Relaxed structures: amorphous Co77Ta17Si6

A learned potential made each cell by melting and quenching, and DFT then relaxed it at 0 K.

A cell of the glass, with its volume free (77 Co, 6 Si and 17 Ta atoms), relaxed in r2SCAN:
100
Lattice="10.6388 0 0 0 10.6388 0 0 0 10.6388" pbc="T T T"
Co 3.714 2.161 0.243
Co 1.899 8.224 0.168
Co 6.228 7.594 0.267
Co 4.196 8.848 0.39
Co 6.383 9.919 0.372
Co 7.796 3.878 0.608
Co 8.576 0.227 0.695
Co 6.393 1.629 0.712
Co 2.133 10.595 0.816
Co 10.189 2.928 0.872
Co 5.439 3.745 1.157
Co 4.768 6.112 1.442
Ta 10.366 8.994 1.402
Co 4.502 0.196 1.521
Co 2.706 6.717 1.483
Co 3.146 4.272 1.587
Si 1.782 2.336 1.714
Ta 0.75 4.942 1.906
Co 7.065 5.866 1.903
Co 7.869 8.549 1.901
Co 9.405 6.641 2.012
Co 0.082 0.838 2.173
Si 8.634 1.957 2.297
Co 5.561 8.691 2.403
Co 6.91 0.241 2.576
Co 4.313 2.187 2.589
Co 8.932 4.273 2.611
Ta 2.924 8.887 2.772
Co 6.618 2.699 3.061
Co 0.956 7.267 3.09
Co 2.48 0.804 3.279
Co 4.88 4.346 3.406
Si 5.534 6.757 3.498
Co 0.725 9.755 3.585
Co 2.512 3.364 3.811
Co 9.568 8.388 3.842
Ta 2.965 5.973 3.947
Co 4.843 10.441 3.851
Co 9.072 0.443 4.037
Ta 0.128 2.774 3.962
Co 7.139 4.723 4.014
Co 7.724 6.9 4.073
Ta 9.984 5.718 4.443
Ta 7.169 9.271 4.554
Co 6.645 1.205 4.844
Co 4.25 8.181 4.783
Co 8.421 2.97 4.89
Co 0.909 0.656 5.163
Ta 4.136 1.805 5.189
Co 2.913 10.133 5.299
Co 5.335 5.686 5.391
Co 1.374 4.721 5.466
Ta 1.267 8.056 5.54
Co 6.06 3.413 5.626
Co 3.613 4.11 5.884
Co 9.745 9.842 5.899
Si 8.983 7.641 6.001
Co 5.427 10.129 6.291
Co 9.834 1.605 6.372
Ta 7.799 5.262 6.372
Co 3.217 6.485 6.523
Si 7.747 0.401 6.589
Ta 1.637 2.342 6.74
Ta 5.707 7.596 6.718
Co 10.046 3.947 6.762
Co 0.22 6.206 6.935
Co 3.486 8.724 7.14
Co 7.857 2.668 7.344
Co 1.323 10.162 7.282
Co 3.587 0.491 7.447
Co 5.702 1.712 7.367
Co 7.718 8.96 7.385
Ta 5.256 4.742 7.749
Co 10.195 8.508 7.791
Ta 2.099 4.852 8.047
Co 8.966 6.588 8.208
Co 3.729 2.688 8.322
Co 9.41 0.268 8.364
Co 1.687 7.571 8.359
Co 10.517 2.559 8.67
Co 6.775 6.843 8.674
Co 7.8 4.485 8.817
Co 5.529 9.075 8.846
Co 7.098 0.437 8.964
Co 2.062 1.15 9.201
Co 2.997 9.607 9.209
Ta 4.042 6.955 9.278
Co 5.997 2.875 9.469
Si 0.598 9.583 9.463
Co 4.769 0.606 9.58
Ta 10.135 4.83 9.698
Co 8.463 2.188 9.84
Ta 8.377 8.767 9.77
Co 3.921 4.438 10.012
Co 10.52 7.326 10.035
Co 1.7 3.298 10.212
Co 6.12 5.299 10.26
Co 1.809 5.767 10.319
Co 0.029 0.914 10.414
Co 8.301 6.311 10.632

A cell of the glass, with its volume free (77 Co, 6 Si and 17 Ta atoms), relaxed in r2SCAN:
100
Lattice="10.646 0 0 0 10.646 0 0 0 10.646" pbc="T T T"
Co 7.17 2.125 0.01
Si 5.764 0.42 0.437
Co 5.857 8.841 0.43
Co 9.089 3.702 0.474
Co 1.592 4.77 0.546
Co 9.974 8.216 0.67
Co 7.978 10.32 0.818
Co 10.308 10.528 1.137
Co 4.966 2.479 1.156
Co 0.43 2.402 1.293
Co 2.659 2.613 1.334
Ta 5.636 6.578 1.266
Co 1.873 0.385 1.547
Co 4.02 4.645 1.538
Si 8.843 1.754 1.741
Co 1.503 8.71 1.671
Co 8.432 6.064 1.818
Ta 6.94 3.882 1.853
Co 2.855 6.605 1.867
Co 3.762 9 1.982
Co 8.086 8.352 2.142
Co 0.439 6.523 2.229
Co 6.703 1.202 2.408
Ta 4.164 0.788 2.738
Ta 9.868 4.18 2.811
Co 1.784 4.419 2.802
Co 6.107 9.392 2.779
Co 10.204 8.848 2.995
Co 8.409 10.469 3.32
Co 10.504 0.882 3.359
Co 1.795 2.036 3.437
Co 3.799 3.319 3.463
Co 6.852 6.989 3.498
Co 4.44 7.347 3.551
Si 1.791 10.177 3.733
Co 5.348 5.192 3.927
Co 8.454 2.251 3.962
Co 7.703 4.846 3.999
Co 9.415 6.765 4.033
Co 1.729 7.765 3.964
Ta 6.009 2.652 4.31
Co 3.964 9.511 4.315
Co 3.022 5.691 4.384
Co 6.086 0.159 4.681
Co 0.637 5.409 4.687
Co 8.24 8.792 4.931
Co 10.497 2.824 4.96
Co 0.038 9.422 5.142
Co 3.585 1.288 5.247
Co 2.059 3.516 5.215
Co 5.872 8.334 5.161
Co 9.362 0.564 5.581
Co 1.233 1.114 5.674
Co 7.56 6.577 5.714
Si 4.194 3.879 5.802
Co 3.31 7.687 5.79
Ta 8.891 4.405 6.041
Co 2.305 9.703 6.037
Co 6.421 4.263 6.138
Co 7.676 1.991 6.207
Ta 0.648 7.31 6.349
Co 4.613 9.807 6.49
Co 7.07 10.173 6.635
Co 2.699 5.477 6.817
Ta 5.119 6.367 6.766
Co 0.577 4.382 6.9
Ta 5.34 1.576 6.982
Co 9.208 8.914 7.161
Co 10.212 2.266 7.294
Co 6.898 8.061 7.495
Ta 2.541 2.781 7.687
Ta 0.521 10.411 7.726
Co 9.182 6.605 7.755
Co 8.636 0.654 7.876
Co 4.797 4.12 8.045
Co 7.209 5.576 8.049
Co 3.033 0.245 8.085
Co 2.435 8.079 8.15
Ta 7.352 3.07 8.426
Co 0.925 5.89 8.543
Co 9.415 4.349 8.59
Ta 4.994 9.269 8.775
Si 0.016 7.999 8.933
Co 7.097 10.429 9.22
Co 4.874 1.7 9.362
Co 0.819 3.518 9.42
Ta 3.276 5.723 9.39
Co 5.539 6.759 9.352
Co 9.494 9.842 9.587
Ta 9.721 1.682 9.843
Co 1.699 1.327 9.924
Ta 7.828 7.882 9.883
Co 3.361 3.348 10.008
Co 1.461 9.57 10.031
Si 5.482 4.208 10.228
Co 7.458 5.292 10.31
Ta 9.976 5.83 10.491
Co 3.6 8.057 10.53
Co 1.494 7.167 10.58
Co 3.602 10.568 10.637

A cell of the glass, with its volume free (77 Co, 6 Si and 17 Ta atoms), relaxed in r2SCAN:
100
Lattice="10.6347 0 0 0 10.6347 0 0 0 10.6347" pbc="T T T"
Co 4.065 1.006 0.124
Co 5.841 5.505 0.235
Co 8.129 3.607 0.268
Co 1.755 2.962 0.395
Co 3.073 9.134 0.381
Co 5.483 9.763 0.433
Co 1.821 7.198 0.601
Si 4.767 7.487 0.626
Co 1.844 0.433 0.74
Co 7.073 7.565 1.034
Ta 9.86 10.521 0.964
Ta 10.384 4.823 1.116
Co 7.729 1.319 1.308
Co 10.332 2.301 1.336
Ta 9.768 7.565 1.51
Ta 3.326 5.226 1.623
Ta 5.721 3.385 1.657
Co 7.856 5.469 1.77
Co 7.571 9.619 1.829
Co 3.346 2.336 1.918
Co 5.566 0.79 2.145
Co 1.197 9.033 2.175
Co 3.423 7.728 2.455
Co 3.456 10.282 2.55
Ta 8.369 3.193 2.829
Co 1.489 3.957 2.802
Co 1.342 6.456 2.795
Co 5.568 8.86 2.78
Ta 5.686 6.206 2.987
Ta 1.28 1.026 3.063
Co 9.742 5.47 3.394
Co 9.194 9.455 3.37
Co 8.014 7.266 3.498
Co 9.476 1.098 3.604
Co 4.026 3.803 3.699
Co 7.265 0.516 3.763
Si 4.118 1.51 3.892
Co 10.473 7.615 4.118
Co 6.226 2.61 4.213
Co 10.411 3.285 4.236
Co 7.454 4.903 4.292
Co 3.265 5.893 4.268
Ta 2.342 8.536 4.52
Co 2.133 2.759 4.746
Co 0.29 9.889 4.735
Co 4.704 7.774 4.755
Co 4.777 10.135 4.832
Ta 7.135 9.031 5.024
Co 2.542 0.334 5.162
Ta 1.001 5.494 5.208
Co 0.304 1.449 5.543
Si 8.884 6.125 5.517
Ta 5.361 4.434 5.714
Co 6.466 6.631 5.662
Ta 8.302 2.676 5.793
Co 8.986 0.161 6.004
Co 9.421 8.407 5.977
Co 6.464 0.664 6.073
Co 4.318 1.977 6.161
Co 2.872 4.121 6.328
Co 1.064 7.626 6.517
Co 0.396 3.582 6.716
Ta 3.546 6.697 6.822
Co 3.396 9.275 6.809
Co 7.486 4.893 7.011
Co 5.642 8.477 7.006
Co 2.135 1.599 7.135
Ta 0.937 10.075 7.243
Co 6.142 2.6 7.45
Co 9.901 5.651 7.494
Co 7.848 7.26 7.487
Co 10.12 1.743 7.711
Co 7.766 9.523 7.657
Co 1.589 5.548 7.938
Co 7.849 1.167 8.059
Co 4.169 4.379 8.109
Co 5.772 6.206 8.183
Co 10.039 8.058 8.163
Si 8.494 3.461 8.393
Ta 5.45 10.619 8.391
Co 3.966 2.006 8.593
Si 1.967 3.303 8.565
Co 2.037 7.864 8.702
Co 9.64 10.316 8.857
Co 4.267 8.369 9.025
Co 2.789 10.425 8.987
Co 6.253 4.033 9.217
Co 10.498 3.962 9.327
Co 6.527 8.126 9.39
Co 0.856 1.301 9.512
Co 3.741 6.131 9.604
Ta 8.253 5.909 9.651
Co 0.07 6.591 9.757
Co 9.101 1.755 9.97
Co 7.515 10.42 10.04
Co 6.187 1.842 10.113
Si 1.828 5.117 10.131
Co 8.773 8.424 10.067
Co 0.712 9.159 10.128
Co 4.042 3.58 10.383

A cell of the glass, with its volume free (77 Co, 6 Si and 17 Ta atoms), relaxed in r2SCAN:
100
Lattice="10.6419 0 0 0 10.6419 0 0 0 10.6419" pbc="T T T"
Co 8.008 3.9 0.057
Ta 8.855 6.269 0.144
Co 7.69 8.605 0.281
Co 2.135 4.699 0.371
Co 6.71 0.372 0.568
Co 6.154 6.965 0.774
Ta 3.199 7.315 0.761
Co 4.611 5.119 0.876
Co 0.734 6.456 1.117
Co 9.934 8.48 1.172
Ta 8.713 2.001 1.437
Co 5.979 2.777 1.352
Co 0.612 2.537 1.748
Co 1.413 9.061 1.687
Si 6.907 4.936 1.832
Co 4.724 0.604 1.912
Co 2.226 0.706 1.9
Ta 3.363 2.965 1.862
Co 9.274 4.576 2.101
Si 8.379 9.904 2.128
Co 10.549 0.216 2.168
Co 6.062 9.153 2.321
Co 3.684 9.253 2.339
Co 2.975 5.474 2.511
Co 4.911 6.925 2.841
Co 6.903 0.876 2.866
Ta 7.726 7.273 2.851
Co 10.061 6.641 3.03
Co 5.032 4.479 3.162
Ta 0.908 4.587 3.221
Co 1.847 7.412 3.305
Co 7.402 3.305 3.505
Co 5.238 2.191 3.714
Co 9.715 2.941 3.826
Co 1.782 9.961 3.9
Co 9.151 0.762 4.004
Co 1.051 1.732 4.022
Ta 10.15 8.988 3.994
Co 3.313 0.932 4.063
Co 7.493 9.563 4.313
Co 5.255 10.4 4.336
Co 3.05 3.283 4.406
Co 3.655 8.476 4.499
Co 6.516 5.587 4.593
Ta 3.297 5.902 4.963
Co 7.105 1.41 5.112
Ta 9.053 4.926 5.166
Co 0.381 6.535 5.196
Co 8.646 7.391 5.185
Ta 5.851 7.868 5.319
Si 5.043 3.869 5.374
Co 0.986 3.833 5.586
Co 1.669 8.411 5.697
Co 0.514 0.06 5.882
Co 7.123 3.552 6.091
Co 8.668 10.371 6.103
Co 4.758 1.647 6.153
Co 2.121 1.703 6.171
Ta 9.592 2.171 6.32
Ta 3.639 10.019 6.526
Co 6.326 10.203 6.475
Co 7.387 6.181 6.74
Co 10.201 8.63 6.697
Co 3.285 3.748 6.915
Co 1.621 5.625 6.939
Co 3.588 7.42 6.951
Co 7.947 8.416 7.223
Ta 5.206 5.49 7.373
Co 7.348 1.479 7.452
Co 9.595 6.467 7.633
Co 10.458 4.115 7.674
Si 1.283 7.666 7.921
Co 5.55 8.476 7.865
Co 5.473 2.931 8.035
Co 1.436 10.027 8.013
Co 9.67 10.628 8.13
Co 0.714 1.777 8.199
Ta 8.082 4.26 8.208
Co 3.16 1.524 8.291
Co 5.281 0.406 8.491
Si 1.871 3.772 8.699
Co 2.813 5.963 8.948
Co 3.264 8.693 8.92
Co 7.387 9.978 8.89
Co 7.196 7.023 9.026
Co 9.101 2.033 9.148
Co 9.583 8.449 9.219
Co 0.467 5.958 9.378
Co 4.83 6.842 9.463
Co 4.001 3.819 9.592
Co 6.844 2.071 9.724
Si 6.13 4.864 9.861
Co 1.168 8.284 10.119
Ta 0.601 0.301 10.352
Co 4.515 1.548 10.392
Co 2.166 2.192 10.428
Ta 10.481 3.712 10.386
Ta 5.301 9.178 10.396
Co 3.009 10.274 10.592
Co 8.949 10.574 10.58
